Relaxed surfaces of OSc2 (P-3m1)

Miller indices refer to the conventional cell with roughly a = 3.2 Å, c = 5.3 Å. A slab's termination, or an adsorbate's site, needn't be the most stable one. Unless it was free, the lattice is the bulk crystal's, which may come from another functional.

A (01-11) slab (10 O and 20 Sc atoms), relaxed in r2SCAN:
30
Lattice="3.1793 0 0 0 11.9026 0 0 0 25.0857" pbc="T T F"
Sc 1.59 5.618 7.556
Sc 0 11.569 7.556
O 1.59 1.184 7.679
O 0 7.135 7.679
Sc 0 2.754 7.901
Sc 1.59 8.705 7.901
Sc 1.59 0.952 9.926
Sc 0 6.903 9.926
O 0 2.534 10.105
O 1.59 8.485 10.105
Sc 1.59 4.1 10.267
Sc 0 10.052 10.267
Sc 0 2.253 12.344
Sc 1.59 8.205 12.344
O 1.59 3.822 12.543
O 0 9.773 12.543
Sc 0 5.39 12.741
Sc 1.59 11.341 12.741
Sc 1.59 3.543 14.819
Sc 0 9.494 14.819
O 0 5.109 14.981
O 1.59 11.06 14.981
Sc 0 0.74 15.16
Sc 1.59 6.691 15.16
Sc 0 4.89 17.185
Sc 1.59 10.841 17.185
O 0 0.508 17.407
O 1.59 6.46 17.407
Sc 1.59 2.025 17.53
Sc 0 7.976 17.53

A (02-23) slab (20 O and 40 Sc atoms), relaxed in r2SCAN:
60
Lattice="3.1793 0 0 0 26.8013 0 0 0 25.9012" pbc="T T F"
O 0 22.677 7.582
Sc 1.59 21.171 7.746
Sc 1.59 24.208 7.736
Sc 0 18.343 8.537
O 0 3.269 8.592
O 1.59 16.748 8.575
Sc 1.59 4.796 8.736
Sc 0 15.228 8.713
Sc 1.59 1.793 8.801
Sc 1.59 12.419 9.537
O 0 10.823 9.606
Sc 1.59 9.298 9.744
Sc 0 25.917 9.792
Sc 0 22.784 9.898
O 1.59 24.377 9.869
Sc 1.59 20.076 10.635
Sc 0 6.619 10.721
O 0 18.499 10.744
Sc 1.59 16.909 10.827
Sc 0 3.472 10.935
O 1.59 5.08 10.871
Sc 0 14.166 11.623
O 1.59 12.594 11.751
Sc 1.59 0.858 11.866
Sc 0 11.022 11.861
O 0 26.074 12.014
Sc 1.59 24.487 12.092
Sc 1.59 8.371 12.807
Sc 0 21.755 12.91
O 0 6.788 12.952
Sc 0 18.622 12.995
O 1.59 20.189 12.953
Sc 1.59 5.206 13.097
Sc 1.59 15.891 13.813
O 0 14.304 13.891
Sc 0 2.554 14.044
Sc 1.59 12.718 14.039
O 1.59 0.983 14.154
Sc 0 26.211 14.282
O 1.59 8.496 15.034
Sc 0 10.104 14.97
Sc 1.59 23.468 15.078
Sc 0 6.957 15.183
O 0 21.879 15.161
Sc 1.59 20.301 15.27
O 1.59 16 16.036
Sc 0 17.593 16.007
Sc 0 14.46 16.113
Sc 1.59 4.278 16.161
O 0 2.754 16.299
Sc 1.59 1.157 16.368
Sc 1.59 11.783 17.104
Sc 1.59 8.779 17.169
Sc 0 25.15 17.192
O 0 10.306 17.313
O 1.59 23.629 17.33
Sc 0 22.034 17.368
Sc 1.59 16.17 18.169
Sc 1.59 19.206 18.159
O 0 17.7 18.323

A (02-23) slab (10 O and 20 Sc atoms, net moment 1.1 μB), relaxed in r2SCAN:
30
Lattice="3.1793 0 0 -1.5897 13.4006 0 0 0 24.8172" pbc="T T F"
O 1.59 9.196 7.506
Sc 0 7.702 7.703
Sc 0 10.727 7.653
Sc 1.59 4.872 8.537
O 0 3.283 8.583
Sc 1.59 1.774 8.726
Sc 1.59 12.509 9.681
Sc 1.59 9.36 9.826
O 0 10.968 9.787
Sc 0 6.632 10.596
O 1.59 5.055 10.746
Sc 0 3.475 10.857
Sc 1.59 0.84 11.808
O 1.59 12.667 11.923
Sc 0 11.086 12.002
Sc 1.59 8.343 12.815
O 0 6.762 12.894
Sc 1.59 5.188 13.009
Sc 0 2.553 13.96
O 1.59 0.973 14.071
Sc 1.59 12.797 14.221
O 1.59 8.461 15.031
Sc 0 10.069 14.992
Sc 0 6.92 15.136
Sc 1.59 4.255 16.092
O 0 2.745 16.234
Sc 1.59 1.157 16.28
Sc 1.59 11.727 17.114
Sc 1.59 8.702 17.164
O 0 10.233 17.312

A (10-11) slab (10 O and 20 Sc atoms), relaxed in r2SCAN with the first 12 atoms held:
30
Lattice="3.1793 0 0 0 11.9026 0 0 0 26.0803" pbc="T T F"
Sc 0 2.673 10.916
Sc 1.59 8.625 10.916
Sc 1.59 5.408 11.307
Sc 0 11.359 11.307
O 1.59 3.404 12.332
O 0 9.355 12.332
Sc 1.59 1.399 13.357
Sc 0 7.351 13.357
Sc 0 4.134 13.748
Sc 1.59 10.085 13.748
O 0 2.13 14.773
O 1.59 8.081 14.773
O 1.59 5.813 7.77
O 0 11.764 7.77
Sc 1.59 4.002 8.547
Sc 0 9.953 8.547
Sc 1.59 0.76 8.637
Sc 0 6.711 8.637
O 0 4.695 9.871
O 1.59 10.647 9.871
Sc 0 0.118 15.806
Sc 1.59 6.069 15.806
Sc 1.59 2.877 16.201
Sc 0 8.829 16.201
O 1.59 0.87 17.168
O 0 6.821 17.168
Sc 0 4.781 18.227
Sc 1.59 10.732 18.227
Sc 0 1.498 18.562
Sc 1.59 7.449 18.562

A (10-12) slab (12 O and 24 Sc atoms), relaxed in r2SCAN:
36
Lattice="3.1793 0 0 0 15.2527 0 0 0 25.0826" pbc="T T F"
Sc 1.59 0.012 7.518
Sc 1.59 7.639 7.518
O 1.59 5.606 8.023
O 1.59 13.233 8.023
Sc 1.59 3.523 8.112
Sc 1.59 11.149 8.112
Sc 0 5.892 9.443
Sc 0 13.519 9.443
O 0 3.668 9.666
O 0 11.295 9.666
Sc 0 1.402 9.941
Sc 0 9.028 9.941
Sc 1.59 3.852 11.279
Sc 1.59 11.479 11.279
O 1.59 1.661 11.565
O 1.59 9.287 11.565
Sc 1.59 7.08 11.941
Sc 1.59 14.706 11.941
Sc 0 1.882 13.141
Sc 0 9.508 13.141
O 0 7.301 13.518
O 0 14.928 13.518
Sc 0 5.11 13.804
Sc 0 12.736 13.804
Sc 1.59 7.56 15.141
Sc 1.59 15.187 15.141
O 1.59 5.294 15.416
O 1.59 12.92 15.416
Sc 1.59 3.07 15.64
Sc 1.59 10.696 15.64
Sc 0 5.439 16.971
Sc 0 13.066 16.971
O 0 3.356 17.059
O 0 10.982 17.059
Sc 0 1.323 17.564
Sc 0 8.95 17.564

A (0001) slab (4 O and 8 Sc atoms, net moment 0.2 μB), relaxed in r2SCAN with the first 6 atoms held:
12
Lattice="3.1793 0 0 -1.5897 2.7534 0 0 0 34.7014" pbc="T T F"
O 0 0 12.726
Sc 0 1.836 14.029
Sc 1.59 0.918 16.699
O 0 0 18.002
Sc 0 1.836 19.305
Sc 1.59 0.918 21.975
O 0 0 7.841
Sc 0 1.836 8.548
Sc 1.59 0.918 11.501
O 0 0 23.268
Sc 0 1.836 24.576
Sc 1.59 0.918 27.243

A (01-12) slab (12 O and 24 Sc atoms, net moment 1.1 μB), relaxed in r2SCAN:
36
Lattice="3.1793 0 0 0 15.2527 0 0 0 26.9406" pbc="T T F"
Sc 1.59 1.421 7.688
O 0 15.141 7.762
Sc 1.59 13.717 8.171
Sc 0 3.598 9.332
Sc 0 11.075 9.396
O 1.59 2.042 9.732
O 1.59 9.517 9.658
Sc 0 0.44 10.026
Sc 0 8.04 10.005
Sc 1.59 13.115 11.189
Sc 1.59 5.546 11.3
O 0 3.984 11.588
O 0 11.576 11.553
Sc 1.59 2.457 11.882
Sc 1.59 10.012 11.883
Sc 0 15.14 13.14
Sc 0 7.523 13.168
O 1.59 13.566 13.443
O 1.59 5.989 13.497
Sc 0 4.415 13.8
Sc 0 12.032 13.773
Sc 1.59 1.845 15.059
Sc 1.59 9.543 15.058
O 0 0.319 15.353
O 0 7.979 15.387
Sc 1.59 14.009 15.641
Sc 1.59 6.44 15.751
Sc 0 3.863 16.915
Sc 0 11.515 16.936
O 1.59 2.261 17.209
O 1.59 10.038 17.283
Sc 0 8.48 17.544
Sc 0 0.705 17.609
Sc 1.59 5.838 18.77
O 0 4.414 19.179
Sc 1.59 2.881 19.252

A (10-11) slab (10 O and 20 Sc atoms, net moment 2.9 μB), relaxed in r2SCAN:
30
Lattice="3.1793 0 0 0 11.9026 0 0 0 27.1049" pbc="T T F"
O 0 4.521 7.777
Sc 0 2.688 8.528
Sc 1.59 5.417 8.648
Sc 1.59 8.73 8.557
Sc 0 11.361 8.903
O 1.59 3.408 9.879
O 0 9.343 9.958
Sc 1.59 1.378 10.911
Sc 0 7.333 10.89
Sc 0 4.143 11.296
Sc 1.59 10.089 11.318
O 0 2.143 12.334
O 1.59 8.066 12.34
Sc 0 0.14 13.358
Sc 1.59 6.058 13.373
Sc 1.59 2.879 13.732
Sc 0 8.797 13.747
O 1.59 0.871 14.764
O 0 6.794 14.771
Sc 0 4.794 15.809
Sc 1.59 10.75 15.787
Sc 0 1.604 16.214
Sc 1.59 7.559 16.194
O 0 11.496 17.147
O 1.59 5.529 17.226
Sc 0 9.478 18.202
Sc 1.59 0.207 18.548
Sc 1.59 3.52 18.456
Sc 0 6.249 18.577
O 0 4.416 19.327

A (11-23) slab (18 O and 36 Sc atoms), relaxed in r2SCAN:
54
Lattice="5.5067 0 0 0 14.2239 0 0 0 24.9458" pbc="T T F"
Sc 1.98 0.796 7.513
Sc 4.734 7.908 7.513
O 0.195 6.095 7.911
O 2.948 13.207 7.911
Sc 0.985 4.146 8.149
Sc 3.738 11.258 8.149
Sc 1.904 7.025 8.746
Sc 4.657 14.137 8.746
O 2.693 4.969 9.042
O 5.446 12.081 9.042
Sc 3.627 2.937 9.243
Sc 0.873 10.049 9.243
Sc 4.566 5.943 9.816
Sc 1.813 13.055 9.816
O 5.499 3.955 10.059
O 2.745 11.067 10.059
Sc 0.931 1.903 10.39
Sc 3.684 9.015 10.39
Sc 1.836 4.872 11.056
Sc 4.59 11.984 11.056
O 2.761 2.85 11.287
O 0.007 9.962 11.287
Sc 3.688 0.833 11.587
Sc 0.934 7.945 11.587
Sc 4.589 3.791 12.167
Sc 1.835 10.903 12.167
O 0 1.782 12.473
O 2.753 8.894 12.473
Sc 3.671 6.885 12.779
Sc 0.918 13.997 12.779
Sc 1.819 2.731 13.359
Sc 4.572 9.843 13.359
O 2.746 0.715 13.658
O 5.499 7.827 13.658
Sc 0.917 5.805 13.89
Sc 3.67 12.917 13.89
Sc 4.576 1.661 14.556
Sc 1.823 8.773 14.556
O 2.761 6.722 14.886
O 0.008 13.834 14.886
Sc 3.694 4.734 15.129
Sc 0.94 11.845 15.129
Sc 1.88 0.627 15.703
Sc 4.634 7.739 15.703
O 0.061 5.707 15.904
O 2.814 12.819 15.904
Sc 0.85 3.651 16.2
Sc 3.603 10.763 16.2
Sc 1.769 6.53 16.797
Sc 4.522 13.642 16.797
O 2.559 4.581 17.035
O 5.312 11.693 17.035
Sc 3.526 2.769 17.433
Sc 0.773 9.881 17.433

A (12-33) slab (24 O and 48 Sc atoms, net moment 3 μB), relaxed in r2SCAN:
72
Lattice="8.4117 0 0 -1.2017 12.2611 0 0 0 25.6475" pbc="T T F"
O 8.087 0.066 7.667
Sc 5.92 4.769 7.93
Sc 5.465 10.948 7.908
Sc 7.08 1.731 8.053
Sc 6.493 7.779 8.087
O 5.414 0.469 8.424
O 4.709 6.589 8.416
Sc 2.998 5.374 8.811
Sc 2.484 11.518 8.819
Sc 3.597 8.415 8.931
Sc 4.211 2.304 8.953
O 2.448 1.025 9.26
O 1.86 7.138 9.322
Sc -0.546 12.017 9.465
Sc -0.002 5.901 9.587
Sc 0.604 8.934 9.734
Sc 1.25 2.85 9.804
O 7.84 1.562 10.086
O 7.199 7.718 10.181
Sc 5.435 6.386 10.543
Sc 6.006 0.256 10.593
Sc 6.619 3.387 10.645
Sc 5.988 9.526 10.641
O 4.186 8.238 11.043
O 4.814 2.116 11.072
Sc 3.025 0.804 11.423
Sc 2.392 6.944 11.442
Sc 3.607 3.926 11.532
Sc 2.97 10.094 11.505
O 1.807 2.655 11.926
O 1.179 8.781 11.913
Sc 0.014 1.35 12.261
Sc -0.606 7.493 12.302
Sc 0.599 4.469 12.438
Sc -0.033 10.602 12.417
O 7.226 3.174 12.832
O 6.593 9.316 12.816
Sc 5.44 1.888 13.23
Sc 4.809 8.021 13.21
Sc 6.013 4.997 13.346
Sc 5.394 11.14 13.387
O 4.228 3.71 13.735
O 3.6 9.835 13.722
Sc 2.438 2.396 14.143
Sc 1.801 8.565 14.115
Sc 3.015 5.546 14.206
Sc 2.382 11.686 14.224
O 1.222 4.253 14.605
O 0.593 10.374 14.575
Sc 7.831 2.964 15.007
Sc 7.201 9.104 15.002
Sc -0.028 6.105 15.104
Sc -0.599 12.235 15.055
O 6.62 4.772 15.466
O 5.979 10.929 15.562
Sc 4.157 9.64 15.843
Sc 4.803 3.556 15.914
Sc 5.41 6.589 16.06
Sc 5.953 0.473 16.182
O 3.547 5.352 16.325
O 2.96 11.465 16.387
Sc 1.811 4.075 16.716
Sc 1.197 10.186 16.694
Sc 2.924 0.973 16.828
Sc 2.409 7.117 16.836
O 0.699 5.901 17.232
O -0.007 12.021 17.223
Sc 7.326 4.711 17.56
Sc 6.74 10.759 17.595
Sc -0.057 1.542 17.739
Sc -0.513 7.721 17.718
O 6.933 0.163 17.981

A (02-25) slab (14 O and 28 Sc atoms, net moment 0.9 μB), relaxed in r2SCAN:
42
Lattice="3.1793 0 0 -1.5897 17.3457 0 0 0 26.7388" pbc="T T F"
Sc 1.59 1.342 7.691
O 1.59 17.167 7.898
Sc 0 11.215 8.483
Sc 0 15.82 8.472
O 1.59 9.707 8.706
Sc 0 3.709 9.072
Sc 0 8.286 9.246
O 1.59 2.224 9.647
Sc 0 0.656 10.111
Sc 1.59 13.424 10.05
O 0 11.942 10.492
Sc 1.59 5.876 10.8
Sc 1.59 10.405 10.933
O 0 4.355 11.269
Sc 0 15.648 11.615
Sc 1.59 2.87 11.736
O 1.59 14.155 12.165
Sc 0 8.048 12.421
Sc 0 12.638 12.615
O 1.59 6.55 12.939
Sc 0 0.499 13.314
Sc 0 5.032 13.424
O 0 16.327 13.799
Sc 1.59 10.239 14.124
Sc 1.59 14.829 14.318
O 0 8.722 14.574
Sc 1.59 2.662 15.002
Sc 1.59 7.229 15.124
O 0 1.177 15.47
Sc 0 12.472 15.806
Sc 0 17.001 15.939
O 1.59 10.935 16.247
Sc 0 4.875 16.628
Sc 0 9.453 16.689
O 1.59 3.307 17.092
Sc 1.59 14.591 17.493
Sc 0 1.823 17.667
O 0 13.171 18.033
Sc 1.59 7.057 18.267
Sc 1.59 11.663 18.256
O 0 5.71 18.841
Sc 1.59 4.189 19.048

A (20-23) slab (20 O and 40 Sc atoms), relaxed in r2SCAN:
60
Lattice="3.1793 0 0 0 26.8013 0 0 0 25.7405" pbc="T T F"
O 0 3.93 7.692
Sc 0 25.314 7.977
Sc 0 1.974 8.065
Sc 1.59 11.998 8.066
Sc 1.59 15.38 8.176
Sc 1.59 4.672 8.691
O 1.59 10.04 8.8
O 0 23.389 8.784
Sc 0 17.986 8.976
Sc 1.59 8.026 9.232
Sc 0 21.366 9.201
O 1.59 2.452 9.539
O 0 15.789 9.652
Sc 1.59 0.238 10.176
Sc 0 10.516 10.198
Sc 1.59 23.889 10.152
Sc 0 13.621 10.269
O 0 8.334 10.726
O 1.59 21.724 10.711
Sc 0 2.934 11.051
Sc 1.59 16.299 11.114
Sc 0 6.161 11.279
Sc 1.59 19.549 11.3
O 0 0.776 11.715
O 1.59 14.138 11.814
Sc 1.59 8.752 12.302
Sc 0 22.145 12.286
Sc 0 25.422 12.44
Sc 1.59 11.993 12.531
O 1.59 6.612 12.87
O 0 20.013 12.87
Sc 1.59 1.231 13.209
Sc 0 14.604 13.3
Sc 1.59 4.472 13.438
Sc 0 17.88 13.454
O 1.59 25.888 13.926
O 0 12.449 14.025
Sc 1.59 20.476 14.44
Sc 0 7.063 14.46
Sc 1.59 23.727 14.625
Sc 0 10.29 14.689
O 0 4.89 15.014
O 1.59 18.301 15.028
Sc 0 2.708 15.542
Sc 0 26.404 15.471
Sc 1.59 12.986 15.564
Sc 1.59 16.136 15.587
O 0 24.236 16.087
O 1.59 10.772 16.201
Sc 1.59 5.198 16.507
Sc 0 18.66 16.538
Sc 0 22.04 16.764
O 1.59 3.184 16.939
Sc 1.59 8.552 17.049
O 0 16.637 16.956
Sc 1.59 24.645 17.564
Sc 1.59 1.226 17.674
Sc 0 11.25 17.675
Sc 0 14.712 17.763
O 0 9.293 18.048

A (02-21) slab (8 O and 16 Sc atoms, net moment 1.1 μB), relaxed in r2SCAN:
24
Lattice="3.1793 0 0 -1.5897 10.9054 0 0 0 25.3429" pbc="T T F"
Sc 1.59 10.224 7.515
O 1.59 0.689 7.996
Sc 0 2.143 8.618
Sc 1.59 4.964 8.888
O 0 6.405 9.406
Sc 1.59 7.925 9.819
Sc 0 10.766 10.13
O 0 1.382 10.7
Sc 1.59 2.865 11.194
Sc 0 5.688 11.482
O 1.59 7.198 11.984
Sc 0 8.676 12.526
Sc 0 0.6 12.817
O 1.59 2.078 13.359
Sc 0 3.588 13.861
Sc 1.59 6.411 14.148
O 0 7.894 14.642
Sc 1.59 9.416 15.213
Sc 1.59 1.351 15.524
O 0 2.871 15.937
Sc 1.59 4.312 16.455
Sc 0 7.133 16.725
O 1.59 8.587 17.347
Sc 0 9.957 17.828

A (11-20) slab (14 O and 28 Sc atoms), relaxed in r2SCAN:
42
Lattice="5.5067 0 0 0 10.5521 0 0 0 24.438" pbc="T T F"
Sc 1.628 1.19 7.449
Sc 3.878 4.086 7.449
Sc 1.628 6.466 7.449
Sc 3.878 9.362 7.449
O 0 0 7.708
O 0 5.276 7.708
O 2.753 0 8.948
O 2.753 5.276 8.948
Sc 4.544 1.372 9.052
Sc 0.963 3.904 9.052
Sc 4.544 6.648 9.052
Sc 0.963 9.18 9.052
O 0 0 10.643
Sc 1.816 1.273 10.62
Sc 3.691 4.003 10.62
O 0 5.276 10.643
Sc 1.816 6.549 10.62
Sc 3.691 9.279 10.62
O 2.753 0 12.219
Sc 4.58 1.305 12.219
Sc 0.926 3.971 12.219
O 2.753 5.276 12.219
Sc 4.58 6.582 12.219
Sc 0.926 9.247 12.219
O 0 0 13.794
Sc 1.816 1.273 13.818
Sc 3.691 4.003 13.818
O 0 5.276 13.794
Sc 1.816 6.549 13.818
Sc 3.691 9.279 13.818
Sc 4.544 1.372 15.386
Sc 0.963 3.904 15.386
Sc 4.544 6.648 15.386
Sc 0.963 9.18 15.386
O 2.753 0 15.49
O 2.753 5.276 15.49
O 0 0 16.73
O 0 5.276 16.73
Sc 1.628 1.19 16.989
Sc 3.878 4.086 16.989
Sc 1.628 6.466 16.989
Sc 3.878 9.362 16.989

A (10-13) slab (14 O and 28 Sc atoms, net moment 0.6 μB), relaxed in r2SCAN:
42
Lattice="3.1793 0 0 0 19.6027 0 0 0 25.275" pbc="T T F"
O 0 3.091 7.663
Sc 0 5.067 7.696
Sc 1.59 14.924 7.701
Sc 1.59 2.493 8.731
Sc 0 8.199 8.861
Sc 1.59 17.934 8.883
Sc 0 12.402 8.988
O 1.59 0.39 9.119
O 0 10.266 9.148
Sc 1.59 5.831 10.284
Sc 0 15.544 10.307
O 1.59 8.079 10.384
O 0 17.818 10.429
Sc 0 0.452 10.58
Sc 1.59 10.287 10.576
Sc 0 3.432 11.706
Sc 1.59 13.241 11.786
O 0 5.673 11.891
Sc 0 7.91 11.989
O 1.59 15.478 11.953
Sc 1.59 17.691 12.011
Sc 1.59 1.151 13.264
O 1.59 3.364 13.322
Sc 0 10.931 13.286
O 0 13.168 13.384
Sc 1.59 5.6 13.489
Sc 0 15.409 13.569
Sc 1.59 8.554 14.699
Sc 0 18.39 14.695
O 0 1.024 14.846
O 1.59 10.762 14.891
Sc 0 3.298 14.968
Sc 1.59 13.01 14.991
O 0 8.575 16.127
O 1.59 18.452 16.156
Sc 0 6.44 16.287
Sc 1.59 0.907 16.392
Sc 0 10.642 16.414
Sc 1.59 16.348 16.543
Sc 1.59 3.918 17.574
Sc 0 13.774 17.579
O 0 15.75 17.612

A (02-25) slab (14 O and 28 Sc atoms, net moment 1.6 μB), relaxed in r2SCAN:
42
Lattice="3.1793 0 0 -1.5897 17.3457 0 0 0 28.4138" pbc="T T F"
Sc 1.59 1.393 7.697
O 1.59 17.241 7.951
Sc 0 15.851 8.518
Sc 0 3.678 9.132
O 1.59 2.21 9.686
Sc 1.59 13.356 10.012
Sc 0 0.669 10.141
O 0 11.828 10.446
Sc 1.59 5.965 10.786
Sc 1.59 10.406 10.957
O 0 4.423 11.274
Sc 0 15.581 11.577
Sc 1.59 2.915 11.762
O 1.59 14.089 12.099
Sc 0 8.082 12.545
Sc 0 12.578 12.6
O 1.59 6.557 12.953
Sc 0 0.479 13.295
Sc 0 5.065 13.425
O 0 16.293 13.748
Sc 1.59 10.259 14.162
Sc 1.59 14.804 14.251
O 0 8.77 14.665
Sc 1.59 2.652 14.988
Sc 1.59 7.238 15.119
O 0 1.16 15.461
Sc 0 12.484 15.814
Sc 0 16.981 15.869
O 1.59 10.973 16.314
Sc 0 4.801 16.652
Sc 0 9.481 16.837
O 1.59 3.294 17.139
Sc 1.59 14.657 17.457
Sc 0 1.751 17.628
O 0 13.235 17.968
Sc 1.59 7.048 18.273
Sc 1.59 11.706 18.402
O 0 5.507 18.728
Sc 1.59 4.038 19.282
Sc 0 9.211 19.896
O 1.59 7.821 20.463
Sc 0 6.324 20.717

A (20-25) slab (14 O and 28 Sc atoms, net moment 1.9 μB), relaxed in r2SCAN:
42
Lattice="3.1793 0 0 1.5897 17.3457 0 0 0 25.9528" pbc="T T F"
Sc 3.179 14.008 7.529
Sc 3.179 9.908 7.663
O 3.179 11.941 7.811
Sc 1.59 4.182 8.323
Sc 1.59 0.027 8.467
O 1.59 2.11 8.589
Sc 1.59 7.529 9.239
O 1.59 9.793 9.203
Sc 1.59 12.059 9.26
O 3.179 0.012 10.03
Sc 3.179 2.236 10.033
Sc 1.59 15.083 10.078
O 3.179 7.581 10.823
Sc 3.179 9.804 10.845
Sc 3.179 5.294 10.872
Sc 1.59 0.035 11.652
O 3.179 15.168 11.722
Sc 3.179 12.93 11.868
Sc 1.59 7.614 12.43
O 1.59 5.387 12.504
Sc 1.59 3.148 12.65
Sc 1.59 15.222 13.302
O 1.59 12.983 13.449
Sc 1.59 10.757 13.523
Sc 3.179 5.441 14.085
O 3.179 3.202 14.23
Sc 3.179 0.989 14.301
Sc 3.179 8.566 15.108
O 3.179 10.789 15.129
Sc 3.179 13.076 15.081
O 1.59 1.013 15.923
Sc 1.59 3.287 15.875
Sc 3.179 16.134 15.919
Sc 1.59 6.311 16.693
O 1.59 8.578 16.749
Sc 1.59 10.841 16.714
O 1.59 16.26 17.364
Sc 3.179 0.997 17.486
Sc 1.59 14.188 17.63
O 3.179 6.429 18.141
Sc 3.179 8.462 18.289
Sc 3.179 4.362 18.424
